Relaxed structures: Fd-3m Si(100) on Fd-3m La2Sn2O7(100)

4 cells of Si(100) on 1 of La2Sn2O7(100), with [011] along [011]; the film is strained by −1.5% and −1.5% in the plane and +1.3% along its normal. The learned potential PET-MAD placed the film on the substrate, for up to three pairs of terminations. DFT then relaxed up to 6 Å on each side of the interface, with the rest of the substrate held and the rest of the film rigid, and the same atoms of each slab alone.

The interface (8 H, 14 La, 49 O, 68 Si and 14 Sn atoms), relaxed in r2SCAN+rVV10:
153
Lattice="7.5693 0 0 0 7.5693 0 0 0 56" pbc="T T F"
Sn 3.788 1.858 6.559
La 7.564 5.153 6.588
O 3.788 7.557 7.119
O 7.568 7.235 7.349
O 2.194 2.33 7.597
O 5.38 2.328 7.602
O 1.998 5.298 7.642
O 5.567 5.295 7.643
O 0 3.703 8.387
La 1.86 7.494 8.684
La 5.706 7.495 8.69
Sn 1.9 3.805 9.028
Sn 5.671 3.805 9.031
O 3.785 3.799 9.834
O 3.782 7.556 10.153
O 1.6 2.229 10.322
O 5.968 2.231 10.323
O 1.589 5.351 10.353
O 5.979 5.352 10.351
O 7.565 0.002 10.712
La 3.782 1.855 11.548
Sn -0.001 1.875 11.584
Sn 0 5.702 11.606
La 3.783 5.716 11.573
O 0 3.785 12.469
O 1.554 1.554 12.947
O 6.015 1.554 12.947
O 3.785 3.785 12.947
O 1.554 6.015 12.947
O 6.015 6.015 12.947
O 3.785 0 13.425
Sn 1.892 0 14.285
Sn 5.677 0 14.285
La 1.892 3.785 14.285
La 5.677 3.785 14.285
O 0 0 15.145
O 2.23 1.554 15.623
O 5.339 1.554 15.623
O 0 3.785 15.623
O 2.23 6.015 15.623
O 5.339 6.015 15.623
O 3.785 3.785 16.102
La 0 1.892 16.962
Sn 3.785 1.892 16.962
La 0 5.677 16.962
Sn 3.785 5.677 16.962
O 3.785 0 17.822
O 0 0 18.3
O 2.23 2.23 18.3
O 5.339 2.23 18.3
O 2.23 5.339 18.3
O 5.339 5.339 18.3
O 0 3.785 18.778
La 5.637 -0.001 19.61
Sn 1.897 3.784 19.614
Sn 5.667 3.784 19.601
La 1.927 7.568 19.627
O 3.784 3.784 20.616
O 1.579 2.188 20.897
O 5.978 2.206 20.899
O 1.579 5.379 20.897
O 5.977 5.362 20.899
O 3.801 7.568 21.245
O 7.521 7.568 21.397
Sn 7.559 1.889 22.167
Sn 7.559 5.677 22.167
La 3.82 1.97 22.416
La 3.82 5.599 22.417
O 0.125 3.783 22.837
O 1.612 1.505 23.454
O 1.611 6.059 23.454
O 5.995 1.81 23.572
O 5.995 5.755 23.572
O 3.849 3.78 24.49
La 6.321 3.782 24.666
Sn 1.58 7.566 24.691
O 3.684 7.563 24.712
Si 3.391 3.777 26.077
Si 4.641 7.562 26.072
Si 7.171 7.562 26.338
Si 1.099 3.776 26.494
Si 4.127 1.899 27.401
Si 4.127 5.655 27.401
Si 0.308 1.872 27.594
Si 0.309 5.681 27.593
Si 2.262 1.807 28.872
Si 5.957 1.959 28.903
Si 5.958 5.594 28.902
Si 2.262 5.745 28.872
Si 2.237 3.776 30.21
Si 5.995 7.561 30.229
Si 5.995 3.776 30.329
Si 2.248 7.561 30.322
Si 0.335 3.776 31.654
Si 4.12 3.776 31.654
Si 0.335 7.561 31.654
Si 4.12 7.561 31.654
Si 0.335 1.884 33.029
Si 4.12 1.884 33.029
Si 0.335 5.669 33.029
Si 4.12 5.669 33.029
Si 2.227 1.884 34.405
Si 6.012 1.884 34.405
Si 2.227 5.669 34.405
Si 6.012 5.669 34.405
Si 2.227 3.776 35.78
Si 6.012 3.776 35.78
Si 2.227 7.561 35.78
Si 6.012 7.561 35.78
Si 0.335 3.776 37.156
Si 4.12 3.776 37.156
Si 0.335 7.561 37.156
Si 4.12 7.561 37.156
Si 0.335 1.884 38.531
Si 4.12 1.884 38.531
Si 0.335 5.669 38.531
Si 4.12 5.669 38.531
Si 2.227 1.884 39.907
Si 6.012 1.884 39.907
Si 2.227 5.669 39.907
Si 6.012 5.669 39.907
Si 2.227 3.776 41.283
Si 6.012 3.776 41.283
Si 2.227 7.561 41.283
Si 6.012 7.561 41.283
Si 0.335 3.776 42.658
Si 4.12 3.776 42.658
Si 0.335 7.561 42.658
Si 4.12 7.561 42.658
Si 0.341 1.884 44.031
Si 4.126 1.884 44.031
Si 0.341 5.669 44.031
Si 4.126 5.669 44.031
Si 2.235 1.916 45.404
Si 6.019 1.916 45.404
Si 2.235 5.7 45.404
Si 6.019 5.7 45.404
Si 2.238 0.028 46.776
Si 6.023 0.028 46.776
Si 2.238 3.812 46.776
Si 6.023 3.812 46.776
Si 0.346 3.482 48.084
Si 4.131 3.482 48.084
Si 0.346 7.266 48.084
Si 4.131 7.266 48.084
H 0.35 2.011 48.286
H 4.135 2.011 48.286
H 0.35 5.796 48.286
H 4.135 5.796 48.286
H 0.345 0.232 49.468
H 4.13 0.232 49.468
H 0.345 4.017 49.468
H 4.13 4.017 49.468

The slab of Fd-3m La2Sn2O7(100) alone (14 La, 49 O and 14 Sn atoms), relaxed in r2SCAN+rVV10:
77
Lattice="7.5693 0 0 0 7.5693 0 0 0 32" pbc="T T F"
Sn 3.788 1.858 6.957
La 7.564 5.153 6.986
O 3.788 7.557 7.518
O 7.568 7.235 7.748
O 2.194 2.33 7.996
O 5.38 2.328 8.001
O 1.998 5.298 8.041
O 5.567 5.295 8.041
O 0 3.703 8.786
La 1.86 7.494 9.083
La 5.706 7.495 9.089
Sn 1.9 3.805 9.427
Sn 5.671 3.805 9.43
O 3.785 3.799 10.232
O 3.782 7.556 10.552
O 1.6 2.229 10.721
O 5.968 2.231 10.722
O 5.979 5.352 10.749
O 1.589 5.351 10.752
O 7.565 0.002 11.111
La 3.782 1.855 11.947
Sn -0.001 1.875 11.983
Sn 0 5.702 12.005
La 3.783 5.716 11.972
O 0 3.785 12.868
O 1.554 1.554 13.346
O 6.015 1.554 13.346
O 3.785 3.785 13.346
O 1.554 6.015 13.346
O 6.015 6.015 13.346
O 3.785 0 13.824
Sn 1.892 0 14.684
Sn 5.677 0 14.684
La 1.892 3.785 14.684
La 5.677 3.785 14.684
O 0 0 15.544
O 2.23 1.554 16.022
O 5.339 1.554 16.022
O 0 3.785 16.022
O 2.23 6.015 16.022
O 5.339 6.015 16.022
O 3.785 3.785 16.5
La 0 1.892 17.36
Sn 3.785 1.892 17.36
La 0 5.677 17.36
Sn 3.785 5.677 17.36
O 3.785 0 18.221
O 0 0 18.698
O 2.23 2.23 18.698
O 5.339 2.23 18.698
O 2.23 5.339 18.698
O 5.339 5.339 18.698
O 0 3.785 19.177
La 5.554 0 19.917
Sn 5.682 3.784 20.015
La 1.932 0.001 20.081
Sn 1.911 3.785 20.058
O 3.824 3.784 20.914
O 6.061 2.099 21.241
O 6.061 5.47 21.24
O 3.807 0 21.386
O 1.551 2.209 21.388
O 1.551 5.361 21.388
O 0.568 0 22.484
Sn 7.512 1.941 22.653
Sn 7.511 5.63 22.652
La 3.894 1.936 22.871
La 3.893 5.632 22.868
O 7.487 3.785 23.222
O 5.965 1.748 23.971
O 5.963 5.823 23.968
O 4.117 3.785 24.246
O 3.401 7.568 24.213
Sn 1.493 0 24.493
O 1.122 1.873 24.496
O 1.116 5.698 24.501
La 6.15 3.787 25.076

The strained slab of Fd-3m Si(100) alone (8 H and 68 Si atoms), relaxed in r2SCAN+rVV10:
76
Lattice="7.5693 0 0 0 7.5693 0 0 0 38.4" pbc="T T F"
Si 0.884 3.769 7.404
Si 3.52 7.554 7.405
Si 3.11 3.769 8.175
Si 1.293 7.554 8.175
Si 4.013 1.763 8.914
Si 0.39 1.991 8.914
Si 0.39 5.547 8.914
Si 4.013 5.776 8.914
Si 5.986 1.877 10.225
Si 5.986 5.661 10.225
Si 2.202 1.877 10.437
Si 2.202 5.662 10.437
Si 5.977 3.769 11.656
Si 5.996 7.553 11.656
Si 2.194 3.769 11.785
Si 2.21 7.554 11.785
Si 0.31 3.768 13.103
Si 4.094 3.768 13.103
Si 0.31 7.553 13.103
Si 4.094 7.553 13.103
Si 0.31 1.876 14.478
Si 4.094 1.876 14.478
Si 0.31 5.661 14.478
Si 4.094 5.661 14.478
Si 2.202 1.876 15.854
Si 5.987 1.876 15.854
Si 2.202 5.661 15.854
Si 5.987 5.661 15.854
Si 2.202 3.768 17.229
Si 5.987 3.768 17.229
Si 2.202 7.553 17.229
Si 5.987 7.553 17.229
Si 0.31 3.768 18.605
Si 4.094 3.768 18.605
Si 0.31 7.553 18.605
Si 4.094 7.553 18.605
Si 0.31 1.876 19.98
Si 4.094 1.876 19.98
Si 0.31 5.661 19.98
Si 4.094 5.661 19.98
Si 2.202 1.876 21.356
Si 5.987 1.876 21.356
Si 2.202 5.661 21.356
Si 5.987 5.661 21.356
Si 2.202 3.768 22.731
Si 5.987 3.768 22.731
Si 2.202 7.553 22.731
Si 5.987 7.553 22.731
Si 0.31 3.768 24.107
Si 4.094 3.768 24.107
Si 0.31 7.553 24.107
Si 4.094 7.553 24.107
Si 0.316 1.876 25.48
Si 4.1 1.876 25.48
Si 0.316 5.661 25.48
Si 4.1 5.661 25.48
Si 2.209 1.908 26.853
Si 5.994 1.908 26.853
Si 2.209 5.692 26.853
Si 5.994 5.692 26.853
Si 2.213 0.02 28.225
Si 5.998 0.02 28.225
Si 2.213 3.805 28.225
Si 5.998 3.805 28.225
Si 0.321 3.474 29.532
Si 4.105 3.474 29.532
Si 0.321 7.258 29.532
Si 4.105 7.258 29.532
H 0.325 2.004 29.735
H 4.109 2.004 29.735
H 0.325 5.788 29.735
H 4.109 5.788 29.735
H 0.32 0.224 30.917
H 4.104 0.224 30.917
H 0.32 4.009 30.917
H 4.104 4.009 30.917

The interface (8 H, 14 La, 49 O, 68 Si and 14 Sn atoms), relaxed in r2SCAN+rVV10:
153
Lattice="7.5693 0 0 0 7.5693 0 0 0 60.48" pbc="T T F"
O 2.099 5.888 7.84
O 5.457 5.877 7.831
La 7.564 5.438 8.678
Sn 3.781 5.92 8.849
O 3.782 0.034 10.031
O 7.566 7.157 10.184
O 2.341 5.162 10.32
O 5.231 5.166 10.319
O 0 3.719 10.772
La 1.871 7.433 11.404
La 5.694 7.432 11.405
Sn 1.823 3.87 11.711
Sn 5.745 3.87 11.709
O 3.784 3.662 12.439
O 1.549 2.185 12.8
O 6.021 2.187 12.8
O 3.783 7.54 12.91
O 1.559 5.381 12.995
O 6.011 5.38 12.993
O 7.566 0.009 13.426
Sn 0 1.873 14.233
La 3.784 1.853 14.207
Sn 0 5.726 14.299
La 3.785 5.713 14.267
O 0 3.785 15.109
O 1.554 1.554 15.587
O 6.015 1.554 15.587
O 3.785 3.785 15.587
O 1.554 6.015 15.587
O 6.015 6.015 15.587
O 3.785 0 16.065
Sn 1.892 0 16.925
Sn 5.677 0 16.925
La 1.892 3.785 16.925
La 5.677 3.785 16.925
O 0 0 17.785
O 2.23 1.554 18.263
O 5.339 1.554 18.263
O 0 3.785 18.263
O 2.23 6.015 18.263
O 5.339 6.015 18.263
O 3.785 3.785 18.741
La 0 1.892 19.601
Sn 3.785 1.892 19.601
La 0 5.677 19.601
Sn 3.785 5.677 19.601
O 3.785 0 20.461
O 0 0 20.939
O 2.23 2.23 20.939
O 5.339 2.23 20.939
O 2.23 5.339 20.939
O 5.339 5.339 20.939
O 0 3.785 21.417
Sn 5.63 3.784 22.244
La 5.628 7.568 22.249
Sn 1.923 3.785 22.272
La 1.941 7.568 22.302
O 3.776 3.783 23.064
O 6.003 2.19 23.537
O 6.005 5.377 23.533
O 3.808 7.568 23.615
O 1.625 2.216 23.693
O 1.626 5.354 23.692
O 0.132 0.001 24.14
Sn 7.521 1.964 24.799
Sn 7.521 5.607 24.796
La 3.855 1.91 25.131
La 3.863 5.662 25.143
O 0.27 3.787 25.684
O 4.856 3.78 25.724
O 4.04 0.006 26.348
O 6.493 1.542 26.432
O 6.46 6.03 26.409
La 6.085 3.788 27.549
Sn 5.658 0.003 27.626
O 4.197 5.353 27.946
O 4.212 2.208 27.956
Si 3.461 1.974 29.37
Si 3.445 5.582 29.361
Si 1.01 5.662 29.441
Si 1.028 1.888 29.494
Si 4.014 7.559 30.542
Si 0.351 7.55 30.62
Si 0.35 3.787 30.678
Si 3.969 3.782 30.767
Si 5.949 7.558 31.916
Si 5.965 3.777 31.999
Si 2.223 7.563 32.071
Si 2.159 3.774 32.187
Si 5.962 1.86 33.374
Si 5.962 5.691 33.377
Si 2.166 1.851 33.471
Si 2.164 5.7 33.469
Si 0.28 1.883 34.803
Si 4.065 1.883 34.803
Si 0.28 5.667 34.803
Si 4.065 5.667 34.803
Si 0.28 3.775 36.179
Si 4.065 3.775 36.179
Si 0.28 7.56 36.179
Si 4.065 7.56 36.179
Si 2.172 3.775 37.554
Si 5.957 3.775 37.554
Si 2.172 7.56 37.554
Si 5.957 7.56 37.554
Si 2.172 1.883 38.93
Si 5.957 1.883 38.93
Si 2.172 5.667 38.93
Si 5.957 5.667 38.93
Si 0.28 1.883 40.305
Si 4.065 1.883 40.305
Si 0.28 5.667 40.305
Si 4.065 5.667 40.305
Si 0.28 3.775 41.681
Si 4.065 3.775 41.681
Si 0.28 7.56 41.681
Si 4.065 7.56 41.681
Si 2.172 3.775 43.056
Si 5.957 3.775 43.056
Si 2.172 7.56 43.056
Si 5.957 7.56 43.056
Si 2.172 1.883 44.432
Si 5.957 1.883 44.432
Si 2.172 5.667 44.432
Si 5.957 5.667 44.432
Si 0.28 1.883 45.807
Si 4.065 1.883 45.807
Si 0.28 5.667 45.807
Si 4.065 5.667 45.807
Si 0.286 3.775 47.18
Si 4.071 3.775 47.18
Si 0.286 7.56 47.18
Si 4.071 7.56 47.18
Si 2.18 0.022 48.553
Si 5.965 0.022 48.553
Si 2.18 3.807 48.553
Si 5.965 3.807 48.553
Si 2.183 1.919 49.925
Si 5.968 1.919 49.925
Si 2.183 5.704 49.925
Si 5.968 5.704 49.925
Si 0.291 1.588 51.233
Si 4.076 1.588 51.233
Si 0.291 5.373 51.233
Si 4.076 5.373 51.233
H 0.295 0.118 51.436
H 4.08 0.118 51.436
H 0.295 3.902 51.436
H 4.08 3.902 51.436
H 0.29 2.123 52.617
H 4.075 2.123 52.617
H 0.29 5.908 52.617
H 4.075 5.908 52.617

The interface (8 H, 14 La, 49 O, 68 Si and 14 Sn atoms), relaxed in r2SCAN+rVV10:
153
Lattice="7.5693 0 0 0 7.5693 0 0 0 60.48" pbc="T T F"
O 2.371 5.312 7.629
La 0.355 5.143 8.844
Sn 3.703 5.51 9.013
O 5.357 4.564 9.596
O 4.165 7.289 9.7
O 0.045 7.038 9.873
O 2.5 2.347 10.209
O 2.227 5.332 10.336
O 0.009 3.722 10.702
La 2.046 0.318 11.002
La 5.886 7.566 11.332
Sn 1.935 3.702 11.539
Sn 5.741 3.844 11.509
O 3.889 3.81 12.332
O 3.84 0.027 12.621
O 6.057 2.164 12.59
O 6.036 5.465 12.634
O 1.599 2.163 12.822
O 1.573 5.165 12.904
O 0.005 0 13.235
La 3.709 5.725 14.02
La 3.775 1.84 14.071
Sn 0.015 1.865 14.09
Sn 0.011 5.699 14.085
O 0 3.785 14.925
O 1.554 1.554 15.403
O 6.015 1.554 15.403
O 3.785 3.785 15.403
O 1.554 6.015 15.403
O 6.015 6.015 15.403
O 3.785 0 15.881
Sn 1.892 0 16.741
Sn 5.677 0 16.741
La 1.892 3.785 16.741
La 5.677 3.785 16.741
O 0 0 17.601
O 2.23 1.554 18.079
O 5.339 1.554 18.079
O 0 3.785 18.079
O 2.23 6.015 18.079
O 5.339 6.015 18.079
O 3.785 3.785 18.557
La 0 1.892 19.417
Sn 3.785 1.892 19.417
La 0 5.677 19.417
Sn 3.785 5.677 19.417
O 3.785 0 20.277
O 0 0 20.755
O 2.23 2.23 20.755
O 5.339 2.23 20.755
O 2.23 5.339 20.755
O 5.339 5.339 20.755
O 0 3.785 21.233
La 1.936 0.05 22.083
La 5.636 0.078 22.117
Sn 1.91 3.773 22.064
Sn 5.659 3.759 22.091
O 3.776 3.771 22.906
O 1.584 2.212 23.339
O 6.107 2.228 23.413
O 3.773 0.01 23.48
O 1.589 5.336 23.514
O 5.894 5.35 23.461
O 7.542 7.511 23.828
Sn 7.491 5.65 24.608
Sn 0.106 1.839 24.703
La 3.744 5.539 24.724
La 3.586 1.81 25.115
O 0.066 3.809 25.422
O 1.581 1.357 25.928
O 6.233 1.503 26.179
O 4.38 3.88 26.152
O 3.98 7.244 26.308
O 6.753 6.062 26.463
La 6.233 3.677 27.262
Sn 5.612 7.543 27.307
O 4.796 1.886 28.244
Si 1.521 2.391 29.267
Si 3.999 2.278 29.602
Si 5.527 6.381 29.731
Si 0.283 6.227 30.201
Si 4.784 4.299 30.73
Si 1.091 4.154 30.849
Si 1.072 0.721 30.925
Si 4.774 0.599 31.071
Si 6.677 4.34 32.197
Si 2.954 4.413 32.243
Si 6.731 0.7 32.338
Si 2.884 0.487 32.39
Si 2.942 2.482 33.643
Si 6.716 6.273 33.625
Si 6.727 2.543 33.723
Si 2.931 6.202 33.735
Si 1.043 2.479 35.061
Si 4.827 2.479 35.061
Si 1.043 6.264 35.061
Si 4.827 6.264 35.061
Si 1.043 0.587 36.437
Si 4.827 0.587 36.437
Si 1.043 4.371 36.437
Si 4.827 4.371 36.437
Si 2.935 0.587 37.812
Si 6.72 0.587 37.812
Si 2.935 4.371 37.812
Si 6.72 4.371 37.812
Si 2.935 2.479 39.188
Si 6.72 2.479 39.188
Si 2.935 6.264 39.188
Si 6.72 6.264 39.188
Si 1.043 2.479 40.564
Si 4.827 2.479 40.564
Si 1.043 6.264 40.564
Si 4.827 6.264 40.564
Si 1.043 0.587 41.939
Si 4.827 0.587 41.939
Si 1.043 4.371 41.939
Si 4.827 4.371 41.939
Si 2.935 0.587 43.315
Si 6.72 0.587 43.315
Si 2.935 4.371 43.315
Si 6.72 4.371 43.315
Si 2.935 2.479 44.69
Si 6.72 2.479 44.69
Si 2.935 6.264 44.69
Si 6.72 6.264 44.69
Si 1.043 2.479 46.066
Si 4.827 2.479 46.066
Si 1.043 6.264 46.066
Si 4.827 6.264 46.066
Si 1.049 0.587 47.439
Si 4.834 0.587 47.439
Si 1.049 4.371 47.439
Si 4.834 4.371 47.439
Si 2.943 0.618 48.812
Si 6.727 0.618 48.812
Si 2.943 4.403 48.812
Si 6.727 4.403 48.812
Si 2.946 2.515 50.183
Si 6.731 2.515 50.183
Si 2.946 6.3 50.183
Si 6.731 6.3 50.183
Si 1.054 2.184 51.491
Si 4.839 2.184 51.491
Si 1.054 5.969 51.491
Si 4.839 5.969 51.491
H 1.058 0.714 51.694
H 4.842 0.714 51.694
H 1.058 4.499 51.694
H 4.842 4.499 51.694
H 1.053 2.719 52.876
H 4.838 2.719 52.876
H 1.053 6.504 52.876
H 4.838 6.504 52.876
